Relaxed structures from a DFT study of CH3CCHC(C)O adsorbed on Mo(321)

They can include metastable forms and reference structures, such as a clean host or a free molecule. Learned potentials proposed many of the starting structures, and made any amorphous part.

A slab (C5H4Mo66O), relaxed in rev-vdW-DF2 with the first 30 atoms held:
76
Lattice="9.9571 0 0 -1.9914 11.1768 0 0 0 25" pbc="T T F"
Mo 0 0 6
Mo 7.966 1.863 6
Mo 5.974 3.726 6
Mo 3.983 5.588 6
Mo 1.991 7.451 6
Mo 0 9.314 6
Mo 2.987 0.532 6.841
Mo 0.996 2.395 6.841
Mo 8.961 4.258 6.841
Mo 6.97 6.121 6.841
Mo 4.978 7.983 6.841
Mo 2.987 9.846 6.841
Mo 5.974 1.065 7.683
Mo 3.983 2.927 7.683
Mo 1.991 4.79 7.683
Mo 0 6.653 7.683
Mo 7.966 8.516 7.683
Mo 5.974 10.379 7.683
Mo 8.961 1.597 8.525
Mo 6.97 3.46 8.525
Mo 4.978 5.322 8.525
Mo 2.987 7.185 8.525
Mo 0.996 9.048 8.525
Mo -0.996 10.911 8.525
Mo 3.983 0.266 9.366
Mo 1.991 2.129 9.366
Mo 0 3.992 9.366
Mo 7.966 5.854 9.366
Mo 5.974 7.717 9.366
Mo 3.983 9.58 9.366
Mo 6.983 0.799 10.22
Mo 4.982 2.658 10.191
Mo 2.997 4.522 10.219
Mo 1.013 6.383 10.217
Mo -0.975 8.24 10.218
Mo 6.999 10.093 10.2
Mo 5.988 5.038 11.05
Mo 0.042 1.321 11.061
Mo 7.998 3.183 11.082
Mo 4.02 6.892 11.063
Mo 2.029 8.761 11.078
Mo 0.049 10.621 11.069
Mo 5.011 0.001 11.924
Mo 3.008 1.865 11.864
Mo 1.035 3.736 11.902
Mo -0.972 5.544 11.921
Mo 6.996 7.421 11.917
Mo 5.013 9.275 11.906
Mo 8.048 0.443 12.735
Mo 5.998 2.412 12.731
Mo 3.984 4.251 12.754
Mo 2.008 6.139 12.797
Mo 0.029 7.955 12.758
Mo 8.027 9.826 12.771
Mo 1.037 1.084 13.466
Mo 4.938 6.662 13.509
Mo 2.959 8.54 13.493
Mo 1.021 10.422 13.495
Mo 8.953 2.89 13.598
Mo 6.879 4.88 13.626
Mo 1.982 3.43 14.218
Mo 7.921 7.258 14.222
Mo 5.924 9.026 14.243
C 7.334 1.621 14.309
Mo 3.916 1.655 14.316
Mo -0.085 5.258 14.263
Mo 4.046 10.945 14.266
C 6.451 2.308 15.183
C 8.162 4.087 15.357
O 5.418 1.563 15.733
C 6.822 3.625 15.655
H -0.341 5.585 16.346
H 6.253 4.046 16.495
C 8.788 4.836 16.547
H 8.022 5.429 17.076
H -0.718 4.119 17.251

A slab (C5H4Mo66O), relaxed in rev-vdW-DF2 with the first 30 atoms held:
76
Lattice="9.9571 0 0 -1.9914 11.1768 0 0 0 25" pbc="T T F"
Mo 0 0 6
Mo 7.966 1.863 6
Mo 5.974 3.726 6
Mo 3.983 5.588 6
Mo 1.991 7.451 6
Mo 0 9.314 6
Mo 2.987 0.532 6.841
Mo 0.996 2.395 6.841
Mo 8.961 4.258 6.841
Mo 6.97 6.121 6.841
Mo 4.978 7.983 6.841
Mo 2.987 9.846 6.841
Mo 5.974 1.065 7.683
Mo 3.983 2.927 7.683
Mo 1.991 4.79 7.683
Mo 0 6.653 7.683
Mo 7.966 8.516 7.683
Mo 5.974 10.379 7.683
Mo 8.961 1.597 8.525
Mo 6.97 3.46 8.525
Mo 4.978 5.322 8.525
Mo 2.987 7.185 8.525
Mo 0.996 9.048 8.525
Mo -0.996 10.911 8.525
Mo 3.983 0.266 9.366
Mo 1.991 2.129 9.366
Mo 0 3.992 9.366
Mo 7.966 5.854 9.366
Mo 5.974 7.717 9.366
Mo 3.983 9.58 9.366
Mo 6.986 0.798 10.206
Mo 4.999 2.656 10.214
Mo 2.996 4.516 10.211
Mo 1.002 6.39 10.198
Mo -0.98 8.248 10.215
Mo 6.992 10.114 10.218
Mo 0.05 1.306 11.069
Mo 8.01 3.173 11.071
Mo 6.007 5.046 11.078
Mo 4.028 6.907 11.074
Mo 2.018 8.754 11.085
Mo 0.045 10.611 11.072
Mo 3.028 1.819 11.897
Mo 1.009 3.699 11.913
Mo -0.976 5.586 11.868
Mo 7.027 7.446 11.882
Mo 5.034 9.283 11.891
Mo 3.033 11.143 11.927
Mo 2 6.084 12.706
Mo 7.997 0.519 12.755
Mo 6 2.399 12.767
Mo 4.006 4.194 12.769
Mo 0.007 7.984 12.795
Mo 7.982 9.842 12.761
Mo 0.979 1.093 13.471
Mo 8.928 2.927 13.478
Mo 6.972 4.812 13.487
Mo 4.919 6.625 13.587
Mo 2.97 8.575 13.613
Mo 0.987 10.375 13.571
Mo 4 1.605 14.229
Mo 2.042 3.427 14.246
Mo 7.895 7.138 14.221
Mo 5.933 9.044 14.196
Mo 4.015 10.952 14.239
Mo -0.009 5.376 14.286
C 3.12 6.588 14.526
C 1.079 8.57 14.914
C 1.932 6.224 15.225
C 0.909 7.226 15.5
H 0.439 10.682 15.554
O 1.603 4.95 15.687
C 0.573 9.61 15.92
H -0.432 9.345 16.295
H 0.431 7.158 16.49
H 1.283 9.708 16.757

A slab (C5H4Mo66O), relaxed in rev-vdW-DF2 with the first 30 atoms held:
76
Lattice="9.9571 0 0 -1.9914 11.1768 0 0 0 25" pbc="T T F"
Mo 0 0 6
Mo 7.966 1.863 6
Mo 5.974 3.726 6
Mo 3.983 5.588 6
Mo 1.991 7.451 6
Mo 0 9.314 6
Mo 2.987 0.532 6.841
Mo 0.996 2.395 6.841
Mo 8.961 4.258 6.841
Mo 6.97 6.121 6.841
Mo 4.978 7.983 6.841
Mo 2.987 9.846 6.841
Mo 5.974 1.065 7.683
Mo 3.983 2.927 7.683
Mo 1.991 4.79 7.683
Mo 0 6.653 7.683
Mo 7.966 8.516 7.683
Mo 5.974 10.379 7.683
Mo 8.961 1.597 8.525
Mo 6.97 3.46 8.525
Mo 4.978 5.322 8.525
Mo 2.987 7.185 8.525
Mo 0.996 9.048 8.525
Mo -0.996 10.911 8.525
Mo 3.983 0.266 9.366
Mo 1.991 2.129 9.366
Mo 0 3.992 9.366
Mo 7.966 5.854 9.366
Mo 5.974 7.717 9.366
Mo 3.983 9.58 9.366
Mo 6.985 0.79 10.208
Mo 4.997 2.661 10.203
Mo 2.994 4.534 10.235
Mo 1.003 6.385 10.206
Mo -0.973 8.24 10.216
Mo 6.993 10.107 10.213
Mo 0.038 1.304 11.061
Mo 8.001 3.166 11.062
Mo 6.01 5.05 11.075
Mo 4.023 6.898 11.085
Mo 2.022 8.75 11.071
Mo 0.032 10.612 11.065
Mo 3.021 1.837 11.885
Mo 1.016 3.714 11.925
Mo -0.979 5.582 11.877
Mo 7.03 7.456 11.889
Mo 5.022 9.28 11.915
Mo 3.029 11.171 11.896
Mo 7.982 0.524 12.752
Mo 5.998 2.377 12.765
Mo 4.05 4.177 12.777
Mo 2.034 6.147 12.813
Mo -0.002 7.974 12.844
Mo 7.971 9.841 12.778
Mo 0.957 1.093 13.491
Mo 8.942 2.891 13.496
Mo 6.992 4.822 13.477
Mo 2.92 8.654 13.513
Mo 0.946 10.461 13.479
Mo 4.93 6.64 13.561
Mo 3.937 1.561 14.235
Mo 5.928 9.008 14.217
Mo 3.964 10.92 14.23
Mo 2.05 3.453 14.268
Mo -0.156 5.2 14.318
Mo 7.943 7.154 14.277
C 3.379 5.474 14.422
C 1.575 7.197 14.862
C 0.088 7.333 15.047
C 2.179 5.861 15.1
H 2.207 8.035 15.346
O 1.396 4.897 15.731
C -0.39 8.02 16.313
H 8.459 8.199 16.334
H 0.054 9.027 16.419
H -0.158 7.417 17.207

A slab (C5H4Mo66O), relaxed in rev-vdW-DF2 with the first 30 atoms held:
76
Lattice="9.9571 0 0 -1.9914 11.1768 0 0 0 25" pbc="T T F"
Mo 0 0 6
Mo 7.966 1.863 6
Mo 5.974 3.726 6
Mo 3.983 5.588 6
Mo 1.991 7.451 6
Mo 0 9.314 6
Mo 2.987 0.532 6.841
Mo 0.996 2.395 6.841
Mo 8.961 4.258 6.841
Mo 6.97 6.121 6.841
Mo 4.978 7.983 6.841
Mo 2.987 9.846 6.841
Mo 5.974 1.065 7.683
Mo 3.983 2.927 7.683
Mo 1.991 4.79 7.683
Mo 0 6.653 7.683
Mo 7.966 8.516 7.683
Mo 5.974 10.379 7.683
Mo 8.961 1.597 8.525
Mo 6.97 3.46 8.525
Mo 4.978 5.322 8.525
Mo 2.987 7.185 8.525
Mo 0.996 9.048 8.525
Mo -0.996 10.911 8.525
Mo 3.983 0.266 9.366
Mo 1.991 2.129 9.366
Mo 0 3.992 9.366
Mo 7.966 5.854 9.366
Mo 5.974 7.717 9.366
Mo 3.983 9.58 9.366
Mo 6.986 0.799 10.208
Mo 4.99 2.663 10.201
Mo 3.002 4.525 10.209
Mo 1.011 6.391 10.224
Mo -0.971 8.24 10.23
Mo 6.981 10.099 10.189
Mo 0.037 1.296 11.069
Mo 8.004 3.166 11.057
Mo 6.012 5.038 11.063
Mo 4.019 6.914 11.078
Mo 2.025 8.773 11.093
Mo 0.045 10.607 11.092
Mo 3.018 1.848 11.911
Mo 1.036 3.694 11.894
Mo -0.964 5.547 11.902
Mo 7.007 7.432 11.908
Mo 5.016 9.321 11.867
Mo 3.043 11.164 11.891
Mo 7.984 0.516 12.739
Mo 8.006 9.847 12.743
Mo 5.99 2.394 12.751
Mo 4.015 4.253 12.753
Mo 2.032 6.062 12.759
Mo 0.085 7.863 12.864
Mo 8.927 2.931 13.495
Mo 6.921 4.797 13.487
Mo 4.981 6.689 13.466
Mo 0.946 1.129 13.591
Mo 3.006 8.511 13.557
Mo 1.015 10.468 13.621
Mo 3.972 1.639 14.225
Mo 1.981 3.459 14.24
Mo -0.042 5.201 14.218
Mo 7.92 7.166 14.239
Mo 4.027 10.93 14.204
Mo 5.902 9.098 14.293
C -0.967 10.489 14.564
C 1.143 8.691 14.868
C -1.263 9.257 15.195
C -0.192 8.255 15.289
H 3.268 8.15 15.579
O 7.479 8.828 15.697
C 2.179 8.246 15.903
H -0.243 7.581 16.163
H 1.933 7.256 16.323
H 2.236 8.997 16.709

A slab (C5H4Mo66O), relaxed in rev-vdW-DF2 with the first 30 atoms held:
76
Lattice="9.9571 0 0 -1.9914 11.1768 0 0 0 25" pbc="T T F"
Mo 0 0 6
Mo 7.966 1.863 6
Mo 5.974 3.726 6
Mo 3.983 5.588 6
Mo 1.991 7.451 6
Mo 0 9.314 6
Mo 2.987 0.532 6.841
Mo 0.996 2.395 6.841
Mo 8.961 4.258 6.841
Mo 6.97 6.121 6.841
Mo 4.978 7.983 6.841
Mo 2.987 9.846 6.841
Mo 5.974 1.065 7.683
Mo 3.983 2.927 7.683
Mo 1.991 4.79 7.683
Mo 0 6.653 7.683
Mo 7.966 8.516 7.683
Mo 5.974 10.379 7.683
Mo 8.961 1.597 8.525
Mo 6.97 3.46 8.525
Mo 4.978 5.322 8.525
Mo 2.987 7.185 8.525
Mo 0.996 9.048 8.525
Mo -0.996 10.911 8.525
Mo 3.983 0.266 9.366
Mo 1.991 2.129 9.366
Mo 0 3.992 9.366
Mo 7.966 5.854 9.366
Mo 5.974 7.717 9.366
Mo 3.983 9.58 9.366
Mo 6.975 0.799 10.194
Mo 5 2.663 10.224
Mo 3.01 4.521 10.211
Mo 1.014 6.38 10.209
Mo -0.97 8.238 10.198
Mo 6.977 10.117 10.233
Mo 0.029 1.308 11.104
Mo 8 3.164 11.074
Mo 6.02 5.033 11.053
Mo 4.026 6.896 11.062
Mo 2.034 8.761 11.064
Mo 0.04 10.636 11.068
Mo 4.984 0.018 11.866
Mo 3.013 1.864 11.894
Mo 1.029 3.688 11.921
Mo -0.959 5.569 11.891
Mo 7.004 7.416 11.903
Mo 4.997 9.319 11.926
Mo 2.011 6.11 12.742
Mo 8.046 9.758 12.744
Mo 7.945 0.511 12.792
Mo 5.982 2.378 12.768
Mo 4.008 4.277 12.784
Mo 0.046 7.974 12.767
Mo 6.948 4.806 13.486
Mo 4.934 6.661 13.488
Mo 2.998 8.522 13.452
Mo 1 10.428 13.456
Mo 0.944 1.04 13.577
Mo 8.933 3.056 13.599
Mo 3.948 1.614 14.241
Mo 2.039 3.461 14.218
Mo -0.002 5.35 14.207
Mo 7.928 7.138 14.232
Mo 5.996 9.066 14.313
C 7.286 10.859 14.336
Mo 3.824 10.938 14.366
C 8.74 0.716 15.139
O 9.506 1.864 15.224
C 5.185 10.264 15.938
C 7.619 0.43 15.992
H 2.988 10.052 16.113
H 7.265 1.183 16.708
C 3.96 9.911 16.73
H 3.91 8.845 16.989
H 3.81 10.54 17.624
